Relaxed crystal structures

InAsTe3 (R3m), relaxed in r2SCAN:
{"group": "R3m", "cell": {"a": 4.272, "c": 32.167}, "sites": [["In", "3a", 0, 0, 0.7094], ["As", "3a", 0, 0, 0.5131], ["Te", "3a", 0, 0, -0.0002], ["Te", "3a", 0, 0, 0.7946], ["Te", "3a", 0, 0, 0.2261]]}

SrWN3 (P21/c), relaxed in r2SCAN:
{"group": "P2_1/c", "cell": {"a": 4.663, "b": 11.348, "c": 5.631, "beta": 86.05}, "sites": [["Sr", "4e", 0.5038, 0.8921, 0.2375], ["W", "4e", 0.0403, 0.8329, 0.7442], ["N", "4e", 0.4189, 0.8503, 0.7342], ["N", "4e", -0.0814, 0.9667, 0.9278], ["N", "4e", -0.0308, 0.6881, -0.089]]}
